Relaxed structures from a DFT study of an O vacancy holding one H in amorphous InGaZnO4

They can include metastable forms and reference structures, such as a clean host or a free molecule. Learned potentials proposed many of the starting structures, and made any amorphous part.

A periodic cell (Ga24HIn24O95Zn24, charge +1), relaxed in r2SCAN:
168
Lattice="12.9229 0 0 0 12.9229 0 0 0 12.9229" pbc="T T T"
Ga 11.218 1.895 0.036
O 5.801 0.703 0.149
O 9.685 2.867 0.102
O 8.394 8.354 0.152
Ga 6.931 4.952 0.252
O 10.597 0.067 0.64
Ga 11.795 11.5 0.625
O 1.57 4.092 0.694
O 8.731 5.414 0.675
O 5.92 10.61 0.655
In 3.737 0.479 0.77
O 11.014 9.925 0.886
Ga 9.462 7.041 1.095
O 4.529 8.33 1.155
In 6.611 8.52 1.191
Ga 3.224 4.553 1.371
H 0.223 8.485 1.449
O 3.436 11.141 1.433
O 0.362 11.916 1.522
O 7.873 12.705 1.629
O 12.085 2.191 1.695
O 6.882 3.696 1.724
Ga 1.444 7.333 1.823
Zn 6.574 1.233 1.881
O 2.128 1.287 1.883
Ga 0.395 0.802 1.968
In 9.151 3.772 1.989
In 12.801 4.349 1.968
Ga 9.53 0.086 2.231
O 3.087 6.257 2.279
Zn 1.801 10.816 2.331
Ga 5.14 11.206 2.293
Zn 11.72 8.827 2.389
O 4.978 0.045 2.573
O 7.118 7.204 2.645
O 10.384 7.444 2.603
O 2.251 8.822 2.828
O 3.629 3.579 2.867
O 0.331 6.265 2.891
Ga 4.027 8.289 2.912
O 10.946 4.372 2.953
O 9.492 1.72 3.194
O 5.272 9.761 3.345
O 10.491 11.912 3.324
Ga 6.733 3.737 3.642
O 12.866 0.82 3.788
O 6.538 1.884 3.766
In 2.213 2.334 3.851
In 11.445 2.395 3.877
O 0.501 3.496 3.874
O 8.452 4.389 3.925
Zn 3.874 5.263 3.882
Zn 11.096 6.183 3.873
O 12.377 9.704 4.066
Ga 6.411 6.738 4.232
O 1.629 11.363 4.165
Zn 5.125 0.686 4.439
O 5.72 5.029 4.365
O 4.613 7.44 4.423
In 12.408 11.869 4.491
Zn 1.475 9.466 4.637
O 8.112 9.818 4.687
Zn 9.3 11.287 4.694
Zn 8.196 1.345 4.764
Zn 0.962 6.231 4.767
O 3.342 1.101 4.966
Zn 6.162 10.127 5.011
O 2.735 5.478 5.428
O 12.181 5.629 5.515
O 10.387 7.657 5.481
O 5.123 11.962 5.522
Zn 9.262 4.032 5.641
O 1.526 7.874 5.697
Ga 8.698 8.384 5.661
Zn 11.558 9.173 5.707
O 7.263 7.219 5.769
O 8.222 12.594 5.803
O 11.036 2.903 5.877
Zn 3.413 7.317 5.943
In 2.74 12.24 5.857
O 7.852 2.761 6.026
Zn 12.863 3.857 5.964
O 10.895 11.463 6.057
O 1.743 2.985 6.32
O 0.66 12.717 6.39
O 2.492 10.254 6.554
Ga 2.909 4.323 6.842
Zn 10.986 6.287 6.886
O 5.951 9.771 6.899
Zn 6.517 11.993 6.864
O 4.583 3.71 7.313
O 9.719 4.835 7.421
Zn 1.276 8.942 7.369
O 12.357 9.556 7.441
Zn 4.122 9.847 7.412
O 8.694 8.777 7.49
In 9.428 12.342 7.569
In 1.055 1.542 7.725
Ga 7.702 2.176 7.706
O 4.151 7.702 7.705
In 6.636 7.968 7.742
In 12.395 11.665 7.734
O 2.949 0.499 7.84
O 6.306 0.96 7.891
In 10.848 2.809 8.149
O 12.806 3.485 8.11
O 9.307 1.404 8.193
In 4.441 1.892 8.288
O 2.294 5.32 8.285
O 12.069 0.857 8.456
O 11.322 7.191 8.521
O 7.626 11.725 8.586
Zn 5.795 4.57 8.681
O 6.955 6.109 8.677
In 10.387 9.076 8.66
Ga 8.605 5.091 8.9
Ga 3.001 6.916 8.925
O 10.599 11.213 8.912
O 7.537 3.513 8.972
O 1.477 7.984 9.068
O 3.98 10.78 9.108
Zn 0.786 4.605 9.313
O 0.837 11.724 9.552
Ga 12.72 7.472 9.666
Ga 6.51 12.862 9.677
O 6.417 8.713 9.78
In 2.934 12.478 9.889
O 4.791 0.722 10.021
O 4.716 3.503 10.009
O 10.205 3.78 10.016
O 1.622 1.414 10.072
Zn 7.952 10.474 10.102
Ga 5.131 9.948 10.221
In 12.609 0.514 10.449
O 9.081 8.918 10.354
O 8.945 5.973 10.491
O 3.831 6.394 10.474
Zn 12.877 10.425 10.493
O 12.768 5.88 10.57
O 11.932 8.884 10.583
O 7.451 1.048 10.827
O 6.241 11.331 10.843
In 8.73 2.674 11.034
O 1.862 4.301 10.998
Ga 3.715 4.614 11.023
In 7.589 7.419 11.008
O 10.529 1.176 11.092
In 5.59 2.13 11.548
In 10.704 5.371 11.484
O 4.126 9.168 11.578
O 11.795 11.658 11.651
Ga 10.017 12.476 11.671
O 7.003 3.69 11.837
O 8.784 11.24 11.84
In 1.724 2.442 12.025
O 3.282 12.057 11.955
In 10.235 9.114 12.077
Ga 0.832 5.439 12.222
O 12.921 1.39 12.339
O 3.667 2.264 12.531
O 6.297 6.666 12.523
In 4.013 7.158 12.46
O 10.718 7.143 12.61
Ga 4.106 10.571 12.725
Zn 7.105 12.067 12.749
O 12.16 4.638 12.818
O 4.22 4.997 12.791
O 1.787 6.896 12.882

A periodic cell (Ga24HIn24O95Zn24, charge +1), relaxed in HSE06:
168
Lattice="12.9229 0 0 0 12.9229 0 0 0 12.9229" pbc="T T T"
Ga 11.224 1.886 0.037
O 5.788 0.71 0.148
O 9.684 2.842 0.127
O 8.401 8.343 0.141
Ga 6.952 4.944 0.25
O 10.61 0.054 0.649
Ga 11.807 11.494 0.616
O 1.561 4.083 0.683
O 8.738 5.405 0.692
O 5.921 10.595 0.663
In 3.735 0.482 0.768
O 11.043 9.91 0.847
Ga 9.476 7.029 1.079
O 4.554 8.292 1.172
In 6.618 8.49 1.168
Ga 3.204 4.563 1.36
O 3.439 11.134 1.422
H 0.238 8.478 1.451
O 0.373 11.919 1.495
O 7.882 12.717 1.625
O 12.105 2.177 1.683
O 6.898 3.699 1.722
Ga 1.448 7.317 1.832
Zn 6.574 1.227 1.885
O 2.132 1.254 1.907
Ga 0.395 0.788 1.995
In 9.159 3.76 1.991
In 12.806 4.326 1.961
Ga 9.537 0.069 2.237
O 3.065 6.245 2.272
Zn 1.805 10.829 2.332
Ga 5.135 11.2 2.286
Zn 11.71 8.828 2.382
O 4.976 0.037 2.562
O 10.401 7.423 2.581
O 7.133 7.259 2.672
O 2.256 8.822 2.825
O 3.622 3.593 2.853
O 10.958 4.342 2.942
O 0.332 6.239 2.888
Ga 4.035 8.325 2.921
O 9.507 1.693 3.205
O 10.47 11.86 3.31
O 5.236 9.789 3.376
Ga 6.743 3.737 3.632
O 12.8 0.782 3.782
O 6.527 1.889 3.767
In 2.24 2.339 3.823
In 11.443 2.384 3.878
O 0.509 3.45 3.859
O 8.469 4.35 3.922
Zn 3.879 5.276 3.874
Zn 11.109 6.152 3.852
O 12.364 9.693 4.072
Ga 6.401 6.754 4.231
O 1.593 11.37 4.166
O 5.733 5.04 4.33
Zn 5.11 0.676 4.432
O 4.597 7.431 4.411
In 12.37 11.846 4.498
Zn 1.485 9.472 4.625
O 8.121 9.826 4.714
Zn 9.301 11.301 4.731
Zn 8.186 1.354 4.766
Zn 0.964 6.223 4.771
O 3.32 1.093 4.953
Zn 6.171 10.144 5.027
O 2.737 5.47 5.43
O 12.188 5.617 5.519
O 10.369 7.612 5.471
O 5.13 11.97 5.536
Zn 9.268 4 5.652
O 1.506 7.882 5.694
Ga 8.699 8.376 5.657
Zn 11.64 9.025 5.692
O 7.25 7.234 5.766
O 8.217 12.61 5.821
O 11.036 2.899 5.873
Zn 3.399 7.314 5.94
In 2.715 12.249 5.854
O 7.84 2.759 6.038
Zn 12.854 3.835 5.969
O 10.891 11.598 6.075
O 1.73 2.987 6.356
O 0.676 12.729 6.416
O 2.515 10.262 6.53
Ga 2.897 4.323 6.851
Zn 10.976 6.261 6.893
O 5.958 9.77 6.916
Zn 6.523 12.028 6.873
O 4.559 3.696 7.331
O 9.718 4.82 7.445
Zn 1.288 8.973 7.368
O 12.361 9.583 7.396
Zn 4.129 9.858 7.426
O 8.71 8.751 7.486
In 9.431 12.379 7.577
In 1.058 1.534 7.739
Ga 7.699 2.187 7.719
O 4.121 7.716 7.701
In 6.655 7.982 7.744
In 12.381 11.683 7.719
O 2.957 0.506 7.848
O 6.306 0.976 7.91
O 12.789 3.48 8.129
O 9.312 1.43 8.194
In 10.845 2.822 8.175
In 4.44 1.886 8.296
O 2.296 5.333 8.288
O 12.071 0.863 8.468
O 11.343 7.233 8.488
O 6.937 6.112 8.638
In 10.384 9.091 8.65
O 7.64 11.754 8.601
Zn 5.783 4.565 8.673
Ga 8.568 5.108 8.886
Ga 2.99 6.932 8.926
O 10.597 11.207 8.884
O 7.527 3.53 8.968
O 1.468 7.997 9.061
O 3.967 10.761 9.137
Zn 0.786 4.613 9.305
O 0.835 11.731 9.543
Ga 12.719 7.484 9.659
Ga 6.512 12.871 9.691
O 6.429 8.7 9.792
In 2.937 12.475 9.885
O 4.787 0.726 10.022
O 4.709 3.512 10.026
O 1.627 1.403 10.064
O 10.208 3.764 10.06
Zn 7.964 10.499 10.113
Ga 5.142 9.935 10.226
In 12.61 0.515 10.442
O 9.095 8.937 10.355
O 8.947 5.988 10.464
O 3.808 6.413 10.482
Zn 12.885 10.438 10.502
O 12.764 5.892 10.558
O 11.941 8.893 10.578
O 7.435 1.076 10.826
O 6.236 11.328 10.839
O 1.856 4.307 10.997
Ga 3.706 4.634 11.019
In 7.613 7.431 11.021
O 10.521 1.17 11.108
In 8.732 2.67 11.066
In 10.716 5.369 11.453
In 5.58 2.134 11.55
O 4.146 9.169 11.599
O 11.803 11.672 11.647
Ga 10.027 12.476 11.695
O 7.005 3.676 11.847
O 8.776 11.265 11.841
In 1.728 2.445 11.993
O 3.286 12.066 11.953
In 10.256 9.091 12.061
Ga 0.825 5.441 12.22
O 12.915 1.431 12.292
O 3.652 2.252 12.529
O 6.317 6.654 12.519
In 3.999 7.162 12.468
O 10.703 7.127 12.579
Ga 4.119 10.592 12.714
O 12.155 4.667 12.82
O 4.198 5.012 12.785
Zn 7.103 12.067 12.766
O 1.782 6.891 12.886
